Relaxed structures from a DFT study of Mg on Mo's site at the 1/2⟨111⟩ edge dislocation in Mo (Im-3m)

They can include metastable forms and reference structures, such as a clean host or a free molecule. Learned potentials proposed many of the starting structures, and made any amorphous part.

The defect in the dipole's cell (MgMo608), relaxed in PBEsol with the first 428 atoms held:
609
Lattice="39.4671 0 0 0.48 30.9928 -2.5555 0 0 7.6665" pbc="T T T"
Mo 0.737 15.525 -1.279
Mo 19.166 15.548 -1.276
Mo 3.352 15.666 -1.283
Mo 16.553 15.688 -1.271
Mo 5.978 15.79 -1.285
Mo 13.926 15.808 -1.269
Mo 8.623 15.868 -1.281
Mo 11.278 15.875 -1.274
Mo 3.249 20.169 -1.292
Mo 16.651 20.191 -1.264
Mo 5.921 20.255 -1.288
Mo 8.605 20.305 -1.281
Mo 11.294 20.31 -1.274
Mo 13.979 20.27 -1.267
Mo 19.516 24.539 -1.283
Mo 39.84 24.508 -1.276
Mo 3.116 24.606 -1.279
Mo 16.776 24.633 -1.279
Mo 5.853 24.684 -1.278
Mo 8.585 24.732 -1.278
Mo 11.314 24.739 -1.277
Mo 14.043 24.704 -1.277
Mo 22.545 28.731 -1.287
Mo 36.798 28.696 -1.271
Mo 39.632 28.833 -1.274
Mo 19.711 28.874 -1.284
Mo 2.982 28.958 -1.275
Mo 16.897 29.002 -1.282
Mo 5.782 29.067 -1.276
Mo 8.563 29.141 -1.276
Mo 14.105 29.103 -1.283
Mo 11.332 29.156 -1.281
Mo 7.921 9.15 -0.061
Mo 0.536 0.027 -0.001
Mo 17.433 0.123 -0.001
Mo 3.369 0.162 -0.002
Mo 6.193 0.287 -0.003
Mo 14.602 0.259 -0.001
Mo 8.998 0.365 -0.001
Mo 11.792 0.355 -0.001
Mo 26 4.092 0.002
Mo 28.751 4.053 -0.001
Mo 31.499 4.063 -0.003
Mo 34.255 4.121 -0.004
Mo 23.237 4.174 0.003
Mo 37.024 4.211 -0.005
Mo 0.342 4.321 -0.009
Mo 20.457 4.281 0.006
Mo 3.151 4.448 -0.015
Mo 17.654 4.41 0.012
Mo 6.005 4.602 -0.018
Mo 14.806 4.567 0.015
Mo 11.882 4.737 0
Mo 8.942 4.756 -0.001
Mo 26.061 8.509 -0.007
Mo 28.769 8.474 -0.003
Mo 31.477 8.481 0.001
Mo 34.185 8.527 0.005
Mo 23.36 8.578 -0.009
Mo 36.887 8.604 0.007
Mo 20.668 8.673 -0.008
Mo 39.581 8.703 0.005
Mo 2.783 8.817 0
Mo 17.996 8.785 -0.003
Mo 15.368 8.926 0.015
Mo 5.402 8.957 -0.021
Mo 10.372 9.237 0.008
Mo 20.845 13.179 -0.012
Mo 39.395 13.207 0.009
Mo 2.541 13.349 0.006
Mo 18.233 13.32 -0.008
Mo 5.145 13.5 0.004
Mo 15.631 13.474 -0.004
Mo 7.76 13.626 0.002
Mo 13.021 13.609 -0.001
Mo 10.391 13.67 0
Mo 2.426 17.883 -0.013
Mo 18.353 17.864 0.012
Mo 5.066 17.995 -0.012
Mo 15.719 17.981 0.014
Mo 7.724 18.072 -0.007
Mo 10.396 18.096 0.002
Mo 13.065 18.064 0.01
Mo 2.286 22.367 -0.008
Mo 15.813 22.448 0.007
Mo 18.508 22.36 0.006
Mo 4.986 22.452 -0.007
Mo 7.693 22.509 -0.004
Mo 10.401 22.529 0.001
Mo 13.109 22.507 0.004
Mo 21.483 26.634 -0.013
Mo 38.8 26.642 0.008
Mo 2.124 26.756 0.004
Mo 18.688 26.756 -0.007
Mo 4.898 26.854 0.002
Mo 7.657 26.924 0.001
Mo 10.407 26.95 0
Mo 13.156 26.926 -0.003
Mo 15.914 26.857 -0.004
Mo 30.145 30.628 -0.002
Mo 27.348 30.669 -0.003
Mo 32.944 30.681 0
Mo 24.531 30.783 -0.001
Mo 35.763 30.797 -0.001
Mo 21.696 30.924 -0.001
Mo 38.594 30.931 -0.001
Mo 12.836 9.119 0.058
Mo 4.847 6.682 1.25
Mo 7.726 6.818 1.226
Mo 30.587 1.847 1.276
Mo 25.041 1.926 1.281
Mo 27.819 1.855 1.279
Mo 33.362 1.905 1.274
Mo 22.242 2.038 1.281
Mo 36.157 2.006 1.274
Mo 38.969 2.127 1.272
Mo 19.421 2.17 1.283
Mo 2.33 2.26 1.269
Mo 16.58 2.319 1.285
Mo 5.179 2.408 1.269
Mo 8.033 2.543 1.271
Mo 13.721 2.477 1.281
Mo 10.875 2.571 1.279
Mo 25.12 6.316 1.276
Mo 27.85 6.268 1.276
Mo 30.578 6.262 1.276
Mo 33.309 6.298 1.277
Mo 22.385 6.396 1.278
Mo 36.044 6.367 1.277
Mo 19.643 6.496 1.283
Mo 38.785 6.46 1.275
Mo 2.066 6.567 1.267
Mo 16.886 6.612 1.296
Mo 14.068 6.742 1.31
Mo 11.056 6.852 1.3
Mo 22.534 10.842 1.262
Mo 38.594 10.906 1.29
Mo 1.764 11.03 1.288
Mo 19.887 10.957 1.265
Mo 17.268 11.093 1.27
Mo 4.369 11.178 1.281
Mo 14.681 11.264 1.281
Mo 6.945 11.353 1.271
Mo 12.107 11.42 1.286
Mo 9.524 11.462 1.274
Mo 1.608 15.573 1.275
Mo 17.425 15.642 1.284
Mo 4.225 15.71 1.271
Mo 6.857 15.822 1.271
Mo 14.804 15.772 1.287
Mo 9.509 15.879 1.276
Mo 12.163 15.86 1.284
Mo 1.477 20.097 1.264
Mo 4.138 20.201 1.263
Mo 14.872 20.248 1.29
Mo 17.538 20.157 1.291
Mo 6.814 20.276 1.27
Mo 9.502 20.311 1.276
Mo 12.19 20.302 1.284
Mo 1.288 24.542 1.279
Mo 4.029 24.635 1.277
Mo 17.689 24.604 1.276
Mo 6.765 24.704 1.276
Mo 9.495 24.739 1.278
Mo 12.223 24.732 1.278
Mo 14.953 24.684 1.278
Mo 23.495 28.68 1.269
Mo 37.745 28.743 1.284
Mo 20.653 28.828 1.27
Mo 1.106 28.876 1.282
Mo 3.917 28.997 1.28
Mo 17.833 28.961 1.272
Mo 6.712 29.097 1.28
Mo 12.255 29.145 1.275
Mo 15.033 29.074 1.272
Mo 9.486 29.154 1.278
Mo 37.95 4.246 2.55
Mo 1.275 4.361 2.545
Mo 4.096 4.495 2.539
Mo 6.971 4.659 2.537
Mo 26.964 8.493 2.55
Mo 21.564 8.639 2.547
Mo 24.26 8.552 2.547
Mo 6.254 9.014 2.521
Mo 8.748 9.203 2.507
Mo 19.102 13.271 2.546
Mo 3.303 17.923 2.542
Mo 5.95 18.025 2.544
Mo 3.185 22.398 2.547
Mo 5.887 22.475 2.549
Mo 19.617 26.718 2.547
Mo 1.48 0.072 2.554
Mo 18.378 0.075 2.554
Mo 4.312 0.206 2.554
Mo 15.544 0.216 2.554
Mo 7.13 0.321 2.553
Mo 12.727 0.331 2.556
Mo 9.93 0.373 2.554
Mo 24.16 4.143 2.558
Mo 26.917 4.074 2.557
Mo 29.666 4.051 2.554
Mo 32.417 4.078 2.552
Mo 35.176 4.148 2.552
Mo 21.386 4.243 2.561
Mo 18.592 4.365 2.566
Mo 15.761 4.51 2.57
Mo 12.871 4.684 2.567
Mo 9.923 4.78 2.555
Mo 29.671 8.472 2.554
Mo 32.38 8.492 2.558
Mo 35.087 8.55 2.561
Mo 37.787 8.635 2.562
Mo 1.008 8.739 2.56
Mo 18.882 8.746 2.551
Mo 3.665 8.86 2.552
Mo 16.235 8.876 2.562
Mo 13.665 9.045 2.599
Mo 11.18 9.222 2.593
Mo 0.801 13.253 2.564
Mo 3.409 13.399 2.561
Mo 16.498 13.422 2.551
Mo 6.015 13.547 2.559
Mo 13.892 13.569 2.553
Mo 8.635 13.652 2.557
Mo 11.269 13.661 2.556
Mo 16.6 17.945 2.569
Mo 13.952 18.041 2.567
Mo 8.614 18.086 2.55
Mo 11.287 18.092 2.56
Mo 16.712 22.421 2.562
Mo 8.596 22.52 2.553
Mo 11.304 22.526 2.557
Mo 14.012 22.491 2.56
Mo 39.732 26.682 2.562
Mo 3.05 26.791 2.558
Mo 16.837 26.826 2.55
Mo 5.819 26.882 2.557
Mo 8.574 26.938 2.556
Mo 11.323 26.948 2.554
Mo 14.074 26.907 2.552
Mo 28.282 30.645 2.554
Mo 31.076 30.636 2.555
Mo 25.472 30.74 2.554
Mo 33.881 30.716 2.556
Mo 36.706 30.841 2.555
Mo 22.642 30.876 2.555
Mo 39.539 30.976 2.555
Mo 28.742 1.844 3.833
Mo 25.969 1.896 3.836
Mo 31.511 1.86 3.83
Mo 34.292 1.935 3.829
Mo 23.177 1.997 3.836
Mo 37.092 2.045 3.829
Mo 20.364 2.124 3.837
Mo 0.443 2.17 3.827
Mo 3.277 2.308 3.824
Mo 17.53 2.267 3.84
Mo 14.674 2.425 3.839
Mo 6.132 2.458 3.825
Mo 8.98 2.568 3.826
Mo 11.822 2.555 3.837
Mo 26.031 6.296 3.831
Mo 28.759 6.262 3.831
Mo 31.488 6.269 3.831
Mo 34.22 6.318 3.832
Mo 23.297 6.366 3.832
Mo 36.957 6.397 3.832
Mo 0.233 6.494 3.828
Mo 20.558 6.461 3.835
Mo 2.987 6.605 3.816
Mo 17.809 6.572 3.845
Mo 5.788 6.724 3.801
Mo 8.73 6.847 3.791
Mo 36.823 10.834 3.845
Mo 20.767 10.916 3.819
Mo 39.476 10.945 3.845
Mo 18.138 11.045 3.824
Mo 2.636 11.076 3.842
Mo 5.231 11.236 3.833
Mo 15.54 11.203 3.832
Mo 7.805 11.399 3.826
Mo 12.967 11.376 3.841
Mo 10.387 11.468 3.835
Mo 2.48 15.62 3.828
Mo 18.296 15.595 3.837
Mo 15.679 15.732 3.841
Mo 5.101 15.752 3.825
Mo 7.739 15.848 3.828
Mo 13.045 15.837 3.841
Mo 10.394 15.881 3.835
Mo 2.362 20.134 3.819
Mo 18.423 20.121 3.846
Mo 5.028 20.23 3.821
Mo 15.762 20.221 3.846
Mo 7.709 20.293 3.827
Mo 10.398 20.313 3.834
Mo 13.085 20.288 3.841
Mo 2.202 24.575 3.833
Mo 18.602 24.572 3.83
Mo 4.942 24.661 3.832
Mo 7.675 24.72 3.832
Mo 10.405 24.741 3.833
Mo 13.133 24.72 3.833
Mo 15.864 24.66 3.832
Mo 35.848 28.646 3.84
Mo 21.598 28.781 3.825
Mo 38.689 28.789 3.839
Mo 2.045 28.918 3.836
Mo 18.771 28.919 3.827
Mo 4.851 29.034 3.835
Mo 15.964 29.04 3.828
Mo 7.638 29.122 3.835
Mo 13.179 29.128 3.829
Mo 10.409 29.159 3.832
Mo 15.018 6.695 3.86
Mo 12.106 6.833 3.881
Mo 19.324 0.027 5.11
Mo 2.425 0.117 5.11
Mo 5.254 0.248 5.109
Mo 16.488 0.17 5.109
Mo 8.065 0.348 5.109
Mo 13.663 0.298 5.111
Mo 10.86 0.369 5.109
Mo 25.081 4.116 5.113
Mo 27.834 4.061 5.111
Mo 30.582 4.054 5.108
Mo 33.335 4.097 5.107
Mo 22.313 4.207 5.115
Mo 36.099 4.179 5.106
Mo 19.526 4.322 5.119
Mo 38.878 4.283 5.103
Mo 2.211 4.403 5.099
Mo 5.047 4.546 5.093
Mo 16.71 4.458 5.126
Mo 13.843 4.626 5.127
Mo 7.948 4.712 5.099
Mo 10.895 4.772 5.108
Mo 25.16 8.528 5.103
Mo 27.866 8.482 5.106
Mo 30.574 8.474 5.11
Mo 33.283 8.508 5.114
Mo 22.462 8.607 5.102
Mo 35.988 8.576 5.117
Mo 19.774 8.708 5.104
Mo 38.685 8.668 5.117
Mo 1.898 8.776 5.114
Mo 17.114 8.829 5.112
Mo 4.54 8.907 5.101
Mo 14.512 8.981 5.139
Mo 7.095 9.082 5.061
Mo 9.574 9.234 5.087
Mo 19.972 13.224 5.099
Mo 38.521 13.163 5.121
Mo 1.672 13.3 5.119
Mo 4.277 13.45 5.115
Mo 17.365 13.37 5.104
Mo 14.762 13.523 5.107
Mo 6.886 13.59 5.114
Mo 12.146 13.64 5.111
Mo 9.513 13.667 5.112
Mo 1.55 17.84 5.099
Mo 17.478 17.906 5.124
Mo 4.184 17.96 5.098
Mo 14.837 18.013 5.123
Mo 6.836 18.051 5.101
Mo 9.504 18.094 5.109
Mo 12.177 18.081 5.118
Mo 1.388 22.334 5.103
Mo 4.085 22.426 5.103
Mo 17.611 22.392 5.118
Mo 6.79 22.494 5.105
Mo 9.499 22.527 5.11
Mo 12.207 22.519 5.113
Mo 14.913 22.471 5.117
Mo 1.196 26.72 5.116
Mo 20.548 26.677 5.101
Mo 3.974 26.824 5.113
Mo 17.761 26.792 5.105
Mo 6.739 26.905 5.112
Mo 9.491 26.947 5.111
Mo 12.239 26.94 5.108
Mo 14.993 26.884 5.107
Mo 29.214 30.631 5.111
Mo 26.411 30.701 5.109
Mo 32.009 30.654 5.112
Mo 23.587 30.829 5.11
Mo 34.821 30.755 5.111
Mo 37.65 30.886 5.111
Mo 20.75 30.972 5.11
Mo 12.011 9.179 5.168
Mo 6.746 6.771 6.35
Mo 29.665 1.842 6.388
Mo 26.895 1.872 6.391
Mo 32.435 1.88 6.385
Mo 24.11 1.959 6.391
Mo 35.223 1.969 6.385
Mo 21.304 2.08 6.392
Mo 38.03 2.085 6.383
Mo 1.385 2.214 6.382
Mo 18.477 2.218 6.394
Mo 4.227 2.357 6.38
Mo 15.628 2.372 6.396
Mo 7.084 2.505 6.384
Mo 12.77 2.521 6.391
Mo 9.927 2.575 6.386
Mo 24.209 6.34 6.387
Mo 26.94 6.28 6.386
Mo 29.668 6.26 6.387
Mo 32.398 6.281 6.387
Mo 35.132 6.341 6.387
Mo 21.472 6.427 6.389
Mo 37.871 6.428 6.387
Mo 1.149 6.53 6.381
Mo 18.727 6.533 6.397
Mo 3.913 6.644 6.367
Mo 15.956 6.653 6.412
Mo 13.098 6.794 6.433
Mo 9.837 6.851 6.375
Mo 21.649 10.878 6.373
Mo 37.71 10.868 6.401
Mo 0.888 10.987 6.401
Mo 19.011 11 6.377
Mo 3.505 11.125 6.396
Mo 16.403 11.146 6.383
Mo 6.089 11.297 6.385
Mo 13.826 11.325 6.396
Mo 8.665 11.438 6.381
Mo 11.248 11.452 6.396
Mg 29.683 19.529 -1.281
Mo 27.052 19.625 -1.29
Mo 32.316 19.604 -1.271
Mo 24.531 19.794 -1.279
Mo 34.839 19.768 -1.279
Mo 37.443 19.928 -1.289
Mo 21.925 19.954 -1.269
Mo 0.591 20.057 -1.291
Mo 19.309 20.082 -1.266
Mo 27.964 24.165 -1.342
Mo 25.06 24.304 -1.307
Mo 22.265 24.426 -1.293
Mo 37.087 24.397 -1.263
Mo 28.253 28.444 -1.284
Mo 31.096 28.433 -1.272
Mo 33.944 28.546 -1.272
Mo 25.401 28.573 -1.285
Mo 31.361 24.153 -1.218
Mo 34.285 24.278 -1.248
Mo 28.786 12.911 -0.006
Mo 31.459 12.915 0.003
Mo 26.122 12.961 -0.012
Mo 34.124 12.976 0.008
Mo 23.472 13.054 -0.014
Mo 36.768 13.08 0.011
Mo 28.794 17.304 0.016
Mo 26.178 17.431 0.003
Mo 31.423 17.373 -0.016
Mo 34.058 17.448 -0.001
Mo 23.576 17.579 0.001
Mo 36.66 17.607 -0.009
Mo 20.969 17.726 0.009
Mo 39.273 17.748 -0.009
Mo 28.883 21.822 -0.021
Mo 31.309 21.762 0.035
Mo 26.406 21.95 -0.045
Mo 33.81 22.002 0.037
Mo 23.839 22.12 -0.012
Mo 36.403 22.14 0
Mo 21.19 22.254 0.003
Mo 39.066 22.264 -0.005
Mo 30.154 26.219 -0.003
Mo 27.205 26.314 -0.018
Mo 33.109 26.346 0.018
Mo 24.312 26.489 -0.016
Mo 35.98 26.508 0.015
Mo 27.986 19.58 1.241
Mo 26.006 24.255 1.24
Mo 25.199 10.749 1.263
Mo 27.883 10.699 1.27
Mo 30.57 10.687 1.276
Mo 33.258 10.726 1.285
Mo 35.935 10.801 1.289
Mo 27.911 15.141 1.269
Mo 30.57 15.12 1.282
Mo 25.27 15.228 1.265
Mo 33.209 15.186 1.284
Mo 35.847 15.292 1.285
Mo 22.647 15.356 1.27
Mo 38.462 15.431 1.279
Mo 20.036 15.499 1.277
Mo 30.566 19.537 1.31
Mo 33.126 19.65 1.289
Mo 25.394 19.734 1.282
Mo 35.698 19.826 1.269
Mo 22.806 19.904 1.279
Mo 20.182 20.042 1.291
Mo 38.307 19.973 1.268
Mo 29.003 24.161 1.265
Mo 32.348 24.175 1.328
Mo 35.23 24.323 1.306
Mo 23.188 24.387 1.257
Mo 38.007 24.435 1.286
Mo 20.43 24.503 1.271
Mo 29.199 28.43 1.274
Mo 26.354 28.522 1.272
Mo 32.042 28.46 1.282
Mo 34.897 28.595 1.285
Mo 27.004 12.93 2.546
Mo 24.353 13.019 2.541
Mo 21.718 13.134 2.542
Mo 32.316 17.372 2.55
Mo 34.925 17.503 2.549
Mo 37.53 17.655 2.547
Mo 0.676 17.796 2.544
Mo 29.694 21.776 2.545
Mo 27.231 21.884 2.498
Mo 24.702 22.073 2.537
Mo 0.491 22.299 2.548
Mo 25.27 26.431 2.539
Mo 22.42 26.589 2.541
Mo 29.677 12.908 2.553
Mo 32.351 12.924 2.56
Mo 35.006 13.008 2.565
Mo 37.646 13.12 2.566
Mo 29.681 17.325 2.553
Mo 27.047 17.386 2.556
Mo 24.442 17.524 2.558
Mo 21.839 17.679 2.561
Mo 19.227 17.819 2.566
Mo 32.147 21.859 2.611
Mo 34.667 22.047 2.573
Mo 22.076 22.213 2.555
Mo 37.288 22.186 2.554
Mo 19.405 22.326 2.561
Mo 28.194 26.267 2.558
Mo 31.138 26.251 2.55
Mo 34.07 26.401 2.572
Mo 36.926 26.556 2.569
Mo 26.093 10.73 3.82
Mo 28.779 10.688 3.829
Mo 31.467 10.697 3.835
Mo 34.154 10.744 3.843
Mo 23.421 10.808 3.818
Mo 28.788 15.123 3.823
Mo 31.447 15.135 3.837
Mo 26.151 15.198 3.822
Mo 34.092 15.214 3.841
Mo 23.518 15.308 3.823
Mo 36.719 15.338 3.838
Mo 20.907 15.452 3.83
Mo 39.334 15.478 3.833
Mo 28.802 19.546 3.795
Mo 26.244 19.672 3.818
Mo 33.976 19.708 3.826
Mo 23.671 19.853 3.839
Mo 36.563 19.878 3.829
Mo 21.061 19.998 3.841
Mo 39.186 20.016 3.818
Mo 26.984 24.196 3.786
Mo 30.282 24.16 3.838
Mo 24.117 24.349 3.805
Mo 21.347 24.465 3.824
Mo 38.925 24.472 3.839
Mo 30.15 28.427 3.835
Mo 27.305 28.478 3.828
Mo 32.992 28.498 3.837
Mo 24.447 28.626 3.824
Mo 31.383 19.567 3.864
Mo 33.332 24.23 3.873
Mo 36.162 24.359 3.854
Mo 27.895 12.919 5.102
Mo 30.568 12.909 5.111
Mo 25.234 12.985 5.098
Mo 33.234 12.953 5.118
Mo 35.889 13.042 5.121
Mo 22.594 13.094 5.097
Mo 30.568 17.3 5.09
Mo 27.94 17.384 5.122
Mo 33.186 17.414 5.103
Mo 25.308 17.468 5.107
Mo 22.709 17.63 5.117
Mo 35.792 17.556 5.107
Mo 38.4 17.702 5.101
Mo 20.097 17.772 5.119
Mo 28.07 21.784 5.064
Mo 30.5 21.814 5.119
Mo 25.562 22.029 5.075
Mo 35.528 22.092 5.122
Mo 22.961 22.167 5.109
Mo 38.174 22.227 5.106
Mo 20.297 22.291 5.114
Mo 29.182 26.226 5.114
Mo 32.131 26.292 5.127
Mo 26.23 26.373 5.093
Mo 23.365 26.54 5.095
Mo 35.031 26.458 5.126
Mo 37.864 26.6 5.122
Mo 32.973 21.92 5.158
Mo 26.987 10.711 6.379
Mo 29.674 10.688 6.386
Mo 32.363 10.708 6.392
Mo 24.311 10.78 6.373
Mo 35.043 10.774 6.4
Mo 29.678 15.114 6.386
Mo 27.024 15.16 6.374
Mo 32.335 15.15 6.398
Mo 24.394 15.268 6.378
Mo 34.969 15.252 6.396
Mo 21.776 15.404 6.384
Mo 37.592 15.384 6.392
